Relaxed structures from a DFT study of an O vacancy near the interface of monoclinic HfO2(001) on amorphous SiO2

They can include metastable forms and reference structures, such as a clean host or a free molecule. Learned potentials proposed many of the starting structures, and made any amorphous part.

A periodic cell (Hf50O177Si39, charge -1, net moment 1 μB), relaxed in r2SCAN:
266
Lattice="11.4649 0 0 0.1224 11.5557 0 0 0 26.6217" pbc="T T T"
O 10.49 1.846 0.094
O 0.515 4.061 0.084
O 1.046 6.676 0.102
O 2.893 8.568 0.139
O 7.89 8.831 0.12
O 3.425 11.287 0.081
O 6.074 4.097 0.262
O 2.766 2.285 0.508
O 0.597 9.278 0.522
O 7.442 0.227 0.636
O 9.62 5.321 0.553
Hf 5.666 11.35 0.681
Hf 3.841 6.858 1.02
Hf 9.961 9.018 0.978
Hf 0.769 2.235 1.234
Hf 7.655 4.606 1.199
Hf 9.092 0.835 1.401
Hf 4.696 3.18 1.388
Hf 0.141 5.602 1.588
Hf 6.774 7.827 1.618
Hf 2.391 10.077 1.554
O 1.183 0.307 1.778
O 8.272 2.734 1.79
O 3.683 4.971 1.809
O 5.786 9.662 1.82
O 10.627 7.372 2.006
O 5.459 1.451 2.368
O 10.121 10.717 2.394
O 0.925 3.77 2.552
O 7.798 6.142 2.598
O 3.274 8.348 2.593
O 10.806 1.765 2.744
O 8.613 8.681 2.727
O 6.261 4.041 2.811
O 3.849 10.969 2.776
O 1.625 6.271 2.872
O 3.513 2.853 3.227
O 8.138 0.581 3.287
O 10.357 5.141 3.271
O 1.24 9.741 3.283
O 5.849 7.535 3.45
Hf 0.206 0.008 3.646
Hf 7.153 2.326 3.651
Hf 2.628 4.642 3.692
Hf 9.484 6.991 3.712
Hf 4.855 9.343 3.704
Hf 3.98 1.057 4.017
Hf 10.864 3.378 4.15
Hf 1.77 7.935 4.138
Hf 8.672 10.303 4.066
Hf 6.327 5.676 4.193
O 1.935 0.793 4.41
O 6.658 10.03 4.433
O 8.857 3.061 4.509
O 4.324 5.379 4.518
O 11.231 7.575 4.583
O 5.872 1.329 5.029
O 10.548 10.551 5.045
O 1.313 3.649 5.114
O 8.233 5.937 5.177
O 3.659 8.252 5.165
O 11.149 1.471 5.34
O 4.381 10.728 5.337
O 6.604 3.792 5.388
O 2.068 6.092 5.441
O 8.945 8.4 5.385
O 3.599 2.054 5.906
O 1.37 8.984 5.936
O 8.282 11.301 5.923
O 10.506 4.376 5.988
O 5.961 6.618 6.061
Hf 1.594 1.744 6.273
Hf 8.488 4.065 6.349
Hf 10.855 8.626 6.338
Hf 6.286 10.968 6.273
Hf 3.935 6.364 6.381
Hf 9.904 0.418 6.695
Hf 5.323 2.75 6.705
Hf 3.122 9.66 6.729
Hf 0.783 5.067 6.787
Hf 7.713 7.35 6.795
O 2.147 11.454 7.042
O 8.973 2.236 7.133
O 6.72 9.132 7.102
O 4.381 4.539 7.156
O 11.319 6.86 7.246
O 10.886 10.287 7.648
O 6.219 1.053 7.654
O 1.663 3.359 7.721
O 8.587 5.654 7.805
O 4.012 7.967 7.778
O 4.788 10.53 7.93
O 0.106 1.299 7.951
O 7.024 3.633 8.001
O 9.359 8.2 8.043
O 2.455 5.925 8.057
O 8.831 0.085 8.523
O 4.286 2.431 8.544
O 2.017 9.306 8.513
O 11.167 4.714 8.644
O 6.669 7.037 8.698
Hf 7.92 1.877 8.897
Hf 5.675 8.815 8.934
Hf 1.097 11.118 8.866
Hf 3.332 4.211 8.974
Hf 10.242 6.52 9.072
Hf 4.716 0.6 9.276
Hf 9.392 9.84 9.349
Hf 0.173 2.895 9.369
Hf 7.113 5.208 9.439
Hf 2.505 7.564 9.449
O 2.718 0.25 9.672
O 7.404 9.536 9.728
O 9.645 2.444 9.875
O 5.105 4.891 9.871
O 0.54 7.113 9.927
O 11.269 10.127 10.207
O 6.6 0.837 10.252
O 2.033 3.171 10.311
O 8.971 5.393 10.435
O 4.435 7.734 10.402
O 0.47 0.991 10.546
O 7.342 3.295 10.541
O 5.146 10.231 10.513
O 2.836 5.597 10.646
O 9.699 7.921 10.738
O 4.329 1.616 11.077
O 2.118 8.852 11.115
O 8.976 10.96 11.139
O 11.264 3.865 11.273
Hf 2.326 1.204 11.524
O 6.72 6.117 11.536
Hf 9.227 3.628 11.596
Hf 4.717 5.922 11.631
Hf 7.071 10.453 11.598
Hf 0.127 8.258 11.709
Hf 6.142 2.192 11.79
Hf 10.76 11.536 11.827
Hf 3.863 9.466 11.9
Hf 1.568 4.584 12.031
Hf 8.43 7.023 12.365
O 7.546 8.755 12.375
O 3.043 11.147 12.37
O 5.016 3.843 12.499
O 1.474 6.886 12.576
O 11.011 9.841 12.719
O 9.649 1.65 12.807
O 2.544 2.881 12.85
O 7.215 0.664 12.883
O 4.016 7.724 13.02
O 0.702 0.658 13.148
O 7.615 3.071 13.055
O 9.374 4.922 13.115
O 5.476 10.49 13.09
O 10.498 7.068 13.172
O 3.301 5.396 13.28
Si 4.003 3.081 13.543
O 4.78 1.576 13.618
Si 8.256 1.702 13.648
Si 2.725 6.887 13.595
O 0.503 4.785 13.671
Si 10.611 5.585 13.943
Si 5.038 0.026 14.242
O 1.605 9.817 14.267
O 8.091 6.927 14.357
Si 0.84 11.287 14.46
O 3.878 3.497 15.056
O 2.302 7.396 15.08
O 3.943 10.989 15.088
O 10.8 11.034 15.068
O 8.204 1.672 15.275
O 6.141 0.233 15.397
O 10.439 5.409 15.55
Si 1.599 8.788 15.534
O 8.944 9.135 15.552
O 1.544 0.414 15.703
Si 8.227 7.673 15.758
O 11.508 8.627 15.924
Si 10.348 9.776 15.998
Si 6.892 1.378 16.234
Si 2.909 11.107 16.305
O 5.995 2.732 16.435
O 6.762 7.849 16.401
Si 4.6 3.577 16.482
O 2.417 9.594 16.696
O 4.77 5.158 16.759
O 9.034 6.919 16.981
Si 10.264 5.88 17.081
O 3.527 2.971 17.518
O 10.254 10.309 17.507
O 3.436 0.313 17.562
O 0.147 6.612 17.603
O 4.567 7.712 17.642
O 7.216 0.777 17.702
Si 6.081 8.313 17.773
Si 4.195 6.15 17.911
O 6.326 9.9 17.861
O 2.615 5.992 18.104
O 10.027 4.7 18.213
Si 3.089 1.681 18.37
O 1.512 1.684 18.691
Si 7.042 11.075 18.713
Si 1.213 6.384 18.787
Si 10.08 10.57 19.077
O 4.967 5.658 19.241
O 6.646 7.69 19.175
O 8.479 10.673 19.369
O 10.749 0.365 19.458
O 3.992 1.73 19.689
Si 10.718 4.385 19.681
O 0.662 5.189 19.728
O 1.379 7.724 19.655
Si 0.396 1.464 19.85
O 10.773 9.371 19.925
O 5.959 11.379 19.87
O 11.032 2.835 19.967
Si 6.133 6.426 20.047
O 7.375 5.444 20.303
Si 0.758 8.926 20.516
O 1.834 10.149 20.46
Si 4.839 0.793 20.688
O 9.79 4.851 20.921
O 1.199 1.02 21.209
O 5.863 1.728 21.498
Si 8.323 5.023 21.547
O 5.452 6.818 21.474
O 3.698 0.005 21.562
Si 2.215 11.256 21.601
O 5.186 4.192 21.979
O 0.59 8.491 22.069
O 7.731 3.618 22.16
Si 6.231 3.015 22.383
Si 5.029 5.7 22.572
O 8.305 6.225 22.652
O 1.745 10.623 23.034
O 3.566 5.876 23.17
Si 0.782 9.341 23.438
O 6.038 5.793 23.828
O 6.038 2.47 23.901
Si 7.414 6.594 23.98
O 10.807 9.829 23.954
O 10.127 0.714 24.331
O 7.114 8.15 24.253
O 11.339 2.987 24.416
O 1.741 4.815 24.481
O 8.299 10.385 24.493
O 3.506 1.422 24.579
Si 3.279 5.228 24.646
O 1.384 8.422 24.616
O 10.693 5.474 24.77
Si 9.819 10.768 24.809
Si 4.791 2.413 24.914
O 4.123 3.874 24.929
Si 0.356 4.381 25.106
Si 11.109 1.616 25.204
O 8.162 5.962 25.264
Si 7.272 9.403 25.297
O 1.12 1.023 25.671
O 5.936 10.21 25.665
O 3.665 6.246 25.796
Si 9.68 6.21 25.791
Si 2.751 1.069 25.979
O 10.072 7.743 25.985
Si 1.393 8.164 26.218
O 5.181 1.781 26.368
O 9.982 10.763 26.422

A periodic cell (Hf50O177Si39, charge +2), relaxed in HSE06:
266
Lattice="11.4649 0 0 0.1224 11.5557 0 0 0 26.6217" pbc="T T T"
O 7.924 8.769 0.038
O 10.546 1.85 0.103
O 0.52 4.112 0.132
O 2.882 8.655 0.113
O 3.497 11.356 0.115
O 1.231 6.772 0.237
O 6.176 4.307 0.367
O 2.805 2.325 0.538
O 9.628 5.321 0.489
O 0.602 9.34 0.491
O 7.482 0.192 0.659
Hf 5.708 11.414 0.662
Hf 10.062 9.041 0.935
Hf 3.094 6.757 1.175
Hf 0.804 2.23 1.254
Hf 7.813 4.459 1.272
Hf 9.158 0.77 1.405
Hf 4.755 3.212 1.412
Hf 11.476 5.541 1.624
Hf 2.42 10.137 1.559
Hf 6.994 8.049 1.721
O 1.214 0.315 1.795
O 8.315 2.639 1.798
O 3.672 4.942 1.842
O 5.826 9.633 1.803
O 10.594 7.363 2.022
O 5.466 1.437 2.365
O 7.738 6.182 2.408
O 10.135 10.645 2.4
O 0.873 3.78 2.587
O 3.233 8.332 2.564
O 10.826 1.714 2.743
O 8.552 8.674 2.714
O 6.33 3.982 2.837
O 1.671 6.257 2.76
O 3.891 10.912 2.792
O 3.532 2.835 3.215
O 10.259 5.083 3.211
O 5.699 7.426 3.183
O 8.159 0.535 3.281
O 1.25 9.73 3.265
Hf 7.149 2.254 3.707
Hf 2.61 4.571 3.743
Hf 4.829 9.303 3.732
Hf 0.343 11.543 3.683
Hf 9.492 6.946 3.758
Hf 3.975 1.035 4.046
Hf 8.666 10.317 4.142
Hf 10.851 3.305 4.202
Hf 6.277 5.645 4.17
Hf 1.74 7.939 4.181
O 1.943 0.765 4.416
O 6.65 9.917 4.433
O 8.851 3.007 4.513
O 4.31 5.311 4.522
O 11.222 7.507 4.58
O 5.865 1.286 5.029
O 1.304 3.614 5.123
O 8.183 5.92 5.079
O 3.633 8.241 5.134
O 10.543 10.549 5.057
O 11.158 1.459 5.341
O 4.389 10.695 5.334
O 6.6 3.77 5.388
O 2.059 6.065 5.389
O 8.96 8.366 5.355
O 3.599 2.041 5.889
O 10.485 4.39 5.938
O 5.928 6.667 5.949
O 1.348 8.963 5.917
O 8.26 11.291 5.91
Hf 1.601 1.719 6.315
Hf 6.259 10.938 6.311
Hf 8.47 4.034 6.365
Hf 3.915 6.338 6.391
Hf 10.835 8.604 6.38
Hf 9.898 0.407 6.746
Hf 5.315 2.742 6.743
Hf 0.762 5.049 6.819
Hf 7.676 7.339 6.801
Hf 3.107 9.644 6.764
O 2.144 11.43 7.044
O 8.969 2.223 7.135
O 6.722 9.122 7.108
O 4.396 4.542 7.162
O 11.319 6.848 7.243
O 10.87 10.255 7.648
O 6.191 1.021 7.651
O 1.645 3.332 7.717
O 8.551 5.643 7.741
O 3.991 7.941 7.752
O 0.096 1.262 7.946
O 4.774 10.496 7.926
O 7.016 3.596 7.994
O 2.439 5.892 8.028
O 9.34 8.174 8.018
O 8.809 0.058 8.508
O 4.266 2.418 8.53
O 2 9.283 8.499
O 11.14 4.687 8.604
O 6.632 7.006 8.637
Hf 7.903 1.853 8.924
Hf 1.084 11.095 8.897
Hf 3.32 4.197 8.996
Hf 5.656 8.792 8.957
Hf 10.219 6.497 9.084
Hf 4.685 0.584 9.304
Hf 0.148 2.877 9.395
Hf 9.363 9.806 9.385
Hf 7.084 5.19 9.454
Hf 2.477 7.539 9.476
O 2.694 0.248 9.666
O 7.376 9.509 9.736
O 9.627 2.414 9.869
O 5.086 4.869 9.874
O 0.517 7.075 9.928
O 11.247 10.127 10.202
O 6.573 0.837 10.254
O 2.013 3.176 10.308
O 8.958 5.352 10.366
O 4.421 7.729 10.381
O 0.456 0.983 10.549
O 7.329 3.279 10.533
O 5.125 10.223 10.512
O 2.83 5.599 10.635
O 9.683 7.91 10.71
O 4.303 1.617 11.063
O 2.104 8.816 11.102
O 8.957 10.944 11.129
O 11.241 3.855 11.246
Hf 2.305 1.207 11.547
O 6.71 6.111 11.495
Hf 9.205 3.608 11.598
Hf 4.699 5.908 11.646
Hf 7.047 10.457 11.617
Hf 0.101 8.236 11.722
Hf 6.114 2.193 11.809
Hf 10.743 11.527 11.844
Hf 3.848 9.458 11.91
Hf 1.54 4.588 12.047
O 3.006 11.126 12.33
Hf 8.384 7.029 12.419
O 7.506 8.759 12.379
O 4.998 3.857 12.491
O 1.45 6.859 12.578
O 10.992 9.822 12.7
O 9.622 1.65 12.791
O 7.198 0.668 12.877
O 2.533 2.889 12.853
O 7.603 3.064 13.041
O 3.999 7.682 12.984
O 0.684 0.644 13.146
O 9.323 4.949 13.07
O 5.44 10.515 13.084
O 10.46 7.066 13.168
O 3.268 5.376 13.273
O 4.768 1.603 13.595
Si 3.987 3.113 13.557
O 0.438 4.765 13.642
Si 2.705 6.872 13.596
Si 8.238 1.7 13.654
Si 10.56 5.577 13.934
Si 5.023 0.057 14.246
O 1.593 9.821 14.26
O 8.028 6.922 14.371
Si 0.817 11.28 14.473
O 10.771 11.012 15.043
O 3.9 3.535 15.063
O 2.301 7.409 15.062
O 3.907 11.059 15.071
O 8.193 1.681 15.27
O 6.13 0.263 15.385
O 10.379 5.385 15.524
Si 1.606 8.801 15.535
O 8.959 9.086 15.538
O 1.5 0.408 15.717
Si 8.194 7.661 15.783
O 11.525 8.642 15.944
Si 10.339 9.761 15.997
Si 6.884 1.396 16.242
Si 2.888 11.13 16.308
O 5.997 2.75 16.437
O 6.744 7.896 16.424
Si 4.607 3.596 16.504
O 2.442 9.602 16.677
O 4.781 5.167 16.808
O 8.981 6.865 16.98
Si 10.218 5.836 17.066
O 3.523 2.976 17.512
O 10.212 10.31 17.491
O 3.402 0.33 17.566
O 0.099 6.573 17.572
O 4.538 7.728 17.636
O 7.202 0.787 17.699
Si 6.039 8.349 17.787
Si 4.16 6.173 17.922
O 6.27 9.934 17.887
O 2.577 6.006 18.064
O 10 4.644 18.18
Si 3.062 1.701 18.367
O 1.487 1.713 18.682
Si 7.021 11.099 18.72
Si 1.171 6.361 18.75
Si 10.048 10.579 19.058
O 6.593 7.732 19.195
O 4.88 5.721 19.296
O 10.732 0.365 19.428
O 8.455 10.683 19.365
Si 10.697 4.357 19.644
O 1.315 7.696 19.632
O 3.954 1.742 19.694
O 0.638 5.158 19.689
Si 0.37 1.461 19.828
O 10.74 9.381 19.908
O 5.968 11.434 19.895
O 10.998 2.82 19.986
Si 6.076 6.474 20.059
O 7.312 5.478 20.293
O 1.818 10.11 20.447
Si 0.717 8.912 20.475
Si 4.806 0.813 20.686
O 9.758 4.859 20.865
O 1.172 0.992 21.182
O 5.78 1.767 21.542
Si 8.302 5.045 21.484
O 5.443 6.859 21.517
O 3.797 11.552 21.549
Si 2.197 11.239 21.555
O 0.532 8.486 22.04
O 7.698 3.66 22.128
O 5.138 4.237 22.064
Si 6.209 3.056 22.375
Si 5.045 5.755 22.621
O 8.341 6.252 22.6
O 1.724 10.619 23.008
O 3.638 5.979 23.343
Si 0.759 9.35 23.374
O 6.098 5.844 23.85
O 6.092 2.528 23.92
Si 7.463 6.665 23.895
O 10.807 9.832 23.975
O 7.138 8.223 24.167
O 10.191 0.748 24.338
O 11.458 3.005 24.445
O 8.31 10.466 24.49
O 3.586 1.492 24.633
O 1.362 8.417 24.569
O 1.862 4.878 24.664
Si 3.406 5.299 24.796
O 10.781 5.485 24.767
Si 9.841 10.813 24.782
Si 4.872 2.474 24.94
O 4.232 3.937 25.089
Si 0.441 4.399 25.13
Si 11.178 1.635 25.211
O 8.22 6.124 25.225
Si 7.289 9.444 25.224
O 1.179 1.044 25.711
Si 9.735 6.232 25.729
O 5.967 10.215 25.69
Si 2.804 1.126 26
O 3.772 6.268 26.016
O 10.247 7.718 26.012
Si 1.394 8.272 26.153
O 5.299 1.868 26.409
O 9.979 10.78 26.411

A periodic cell (Hf50O177Si39, charge +1, net moment 1 μB), relaxed in HSE06:
266
Lattice="11.4649 0 0 0.1224 11.5557 0 0 0 26.6217" pbc="T T T"
O 10.527 1.848 0.105
O 0.526 4.107 0.1
O 2.891 8.673 0.112
O 7.917 8.787 0.071
O 3.48 11.349 0.109
O 1.264 6.762 0.238
O 6.177 4.22 0.329
O 2.798 2.319 0.526
O 9.638 5.312 0.513
O 0.589 9.321 0.513
O 7.469 0.22 0.643
Hf 5.697 11.409 0.657
Hf 10.001 9.019 0.957
Hf 3.299 6.773 1.115
Hf 0.797 2.237 1.241
Hf 7.79 4.472 1.261
Hf 9.144 0.777 1.403
Hf 4.757 3.196 1.4
Hf 0.085 5.575 1.604
Hf 2.409 10.128 1.561
Hf 6.826 7.994 1.682
O 1.202 0.323 1.789
O 8.318 2.659 1.804
O 3.681 4.92 1.806
O 5.815 9.669 1.835
O 10.628 7.363 2.013
O 5.473 1.439 2.362
O 7.719 6.167 2.438
O 10.125 10.661 2.402
O 0.9 3.79 2.565
O 3.254 8.365 2.584
O 10.826 1.738 2.74
O 8.557 8.649 2.683
O 6.319 3.99 2.831
O 1.733 6.276 2.76
O 3.87 10.948 2.793
O 3.541 2.845 3.221
O 10.307 5.111 3.216
O 8.157 0.545 3.281
O 1.247 9.743 3.276
O 5.809 7.527 3.383
Hf 0.214 -0.001 3.671
Hf 7.152 2.266 3.695
Hf 2.623 4.592 3.722
Hf 9.482 6.967 3.718
Hf 4.824 9.34 3.752
Hf 3.972 1.049 4.041
Hf 8.662 10.294 4.104
Hf 10.855 3.336 4.177
Hf 6.303 5.657 4.176
Hf 1.752 7.942 4.157
O 1.938 0.782 4.414
O 6.647 9.993 4.438
O 8.855 3.031 4.505
O 4.319 5.353 4.501
O 11.22 7.536 4.564
O 5.864 1.306 5.033
O 10.541 10.55 5.047
O 1.307 3.628 5.111
O 8.205 5.927 5.095
O 3.637 8.25 5.154
O 11.153 1.465 5.336
O 8.951 8.378 5.349
O 4.381 10.715 5.348
O 6.604 3.777 5.387
O 2.061 6.072 5.393
O 3.597 2.046 5.897
O 10.493 4.384 5.948
O 1.354 8.965 5.92
O 8.272 11.288 5.908
O 5.945 6.617 6.009
Hf 1.595 1.73 6.298
Hf 6.276 10.952 6.3
Hf 8.478 4.046 6.355
Hf 3.922 6.349 6.382
Hf 10.841 8.614 6.353
Hf 9.898 0.411 6.721
Hf 5.317 2.748 6.729
Hf 0.768 5.06 6.802
Hf 7.689 7.342 6.793
Hf 3.107 9.651 6.759
O 2.139 11.438 7.041
O 8.965 2.227 7.127
O 4.378 4.536 7.148
O 6.716 9.121 7.097
O 11.315 6.853 7.233
O 10.874 10.267 7.641
O 6.2 1.036 7.652
O 1.647 3.344 7.713
O 8.563 5.649 7.754
O 3.996 7.949 7.761
O 0.099 1.277 7.944
O 4.781 10.506 7.929
O 7.019 3.611 7.992
O 2.444 5.905 8.028
O 9.347 8.184 8.017
O 8.817 0.069 8.507
O 4.276 2.426 8.533
O 2.005 9.294 8.504
O 11.149 4.699 8.609
O 6.655 7.022 8.658
Hf 7.907 1.862 8.909
Hf 5.663 8.798 8.946
Hf 1.085 11.106 8.883
Hf 3.321 4.202 8.981
Hf 10.225 6.505 9.071
Hf 4.694 0.59 9.292
Hf 0.154 2.886 9.381
Hf 7.093 5.198 9.443
Hf 9.372 9.819 9.366
Hf 2.485 7.546 9.463
O 2.7 0.254 9.662
O 7.385 9.526 9.726
O 9.632 2.428 9.864
O 5.091 4.882 9.863
O 0.523 7.09 9.92
O 11.252 10.131 10.198
O 6.581 0.84 10.25
O 2.018 3.178 10.304
O 8.961 5.367 10.382
O 4.426 7.733 10.384
O 0.461 0.988 10.545
O 7.334 3.285 10.529
O 5.133 10.225 10.51
O 2.832 5.6 10.63
O 9.689 7.913 10.713
O 4.311 1.617 11.063
O 2.109 8.822 11.102
O 8.964 10.948 11.128
O 11.247 3.861 11.246
Hf 2.313 1.207 11.533
O 6.713 6.112 11.503
Hf 9.212 3.616 11.589
Hf 4.705 5.915 11.632
Hf 7.056 10.457 11.605
Hf 0.109 8.241 11.711
Hf 6.122 2.195 11.798
Hf 10.75 11.528 11.834
Hf 3.852 9.46 11.902
Hf 1.548 4.588 12.035
O 3.014 11.131 12.333
Hf 8.399 7.027 12.396
O 7.515 8.755 12.369
O 5.004 3.856 12.485
O 1.456 6.863 12.571
O 11.003 9.826 12.7
O 9.628 1.648 12.789
O 2.538 2.888 12.847
O 7.202 0.668 12.873
O 7.608 3.066 13.037
O 4.003 7.691 12.987
O 0.686 0.644 13.147
O 9.337 4.943 13.077
O 5.449 10.51 13.081
O 10.473 7.064 13.164
O 3.277 5.38 13.266
Si 3.993 3.109 13.546
O 4.774 1.601 13.594
Si 8.243 1.701 13.646
O 0.456 4.769 13.643
Si 2.711 6.874 13.588
Si 10.574 5.576 13.931
Si 5.028 0.054 14.237
O 1.597 9.817 14.26
O 8.052 6.923 14.362
Si 0.82 11.275 14.466
O 3.901 3.528 15.055
O 2.304 7.403 15.059
O 10.779 11.008 15.052
O 3.915 11.054 15.069
O 8.195 1.68 15.265
O 6.133 0.256 15.381
O 10.4 5.383 15.526
Si 1.611 8.795 15.531
O 8.964 9.089 15.55
O 1.505 0.402 15.713
Si 8.211 7.654 15.775
O 11.531 8.635 15.945
Si 10.349 9.758 16.004
Si 6.887 1.39 16.234
Si 2.893 11.123 16.301
O 5.998 2.743 16.436
O 6.757 7.873 16.417
Si 4.606 3.587 16.494
O 2.45 9.595 16.673
O 4.777 5.159 16.796
O 9.001 6.865 16.976
Si 10.237 5.834 17.067
O 3.524 2.966 17.504
O 10.231 10.301 17.501
O 3.404 0.321 17.564
O 0.121 6.567 17.575
O 4.557 7.717 17.642
O 7.207 0.78 17.692
Si 6.061 8.331 17.782
Si 4.178 6.162 17.925
O 6.296 9.916 17.876
O 2.597 6.004 18.09
O 10.012 4.651 18.191
Si 3.068 1.692 18.365
O 1.495 1.708 18.688
Si 7.03 11.089 18.713
Si 1.184 6.36 18.763
Si 10.059 10.576 19.066
O 6.622 7.713 19.187
O 4.922 5.696 19.279
O 10.74 0.364 19.434
O 8.464 10.684 19.365
O 1.319 7.698 19.641
O 3.966 1.733 19.687
Si 10.706 4.359 19.658
O 0.649 5.159 19.701
Si 0.38 1.458 19.837
O 10.745 9.38 19.925
O 5.963 11.412 19.878
O 11.009 2.819 19.988
Si 6.107 6.456 20.055
O 7.344 5.467 20.303
Si 0.723 8.91 20.494
O 1.822 10.11 20.454
Si 4.816 0.8 20.68
O 9.774 4.856 20.887
O 1.181 0.99 21.189
O 5.807 1.746 21.52
Si 8.316 5.029 21.512
O 5.456 6.845 21.5
O 3.803 11.548 21.546
Si 2.202 11.234 21.57
O 5.173 4.219 22.023
O 7.72 3.63 22.132
O 0.546 8.482 22.055
Si 6.225 3.033 22.369
Si 5.043 5.732 22.594
O 8.33 6.222 22.637
O 1.729 10.612 23.016
O 3.602 5.922 23.247
Si 0.763 9.341 23.4
O 6.066 5.829 23.844
O 6.076 2.499 23.904
Si 7.44 6.634 23.933
O 10.804 9.827 23.972
O 7.132 8.193 24.199
O 10.166 0.726 24.343
O 11.38 2.994 24.432
O 1.803 4.816 24.544
O 8.304 10.43 24.495
O 3.558 1.464 24.611
O 1.359 8.416 24.593
Si 3.338 5.255 24.704
O 10.748 5.485 24.766
Si 9.83 10.789 24.798
Si 4.843 2.451 24.916
O 4.193 3.912 25.01
Si 0.399 4.384 25.104
Si 11.146 1.625 25.212
O 8.189 6.074 25.259
Si 7.285 9.42 25.256
O 1.159 1.056 25.701
O 5.96 10.207 25.692
Si 9.713 6.217 25.755
O 3.683 6.242 25.896
Si 2.79 1.116 25.993
O 10.204 7.71 26.016
Si 1.4 8.259 26.186
O 5.26 1.842 26.384
O 9.974 10.769 26.422
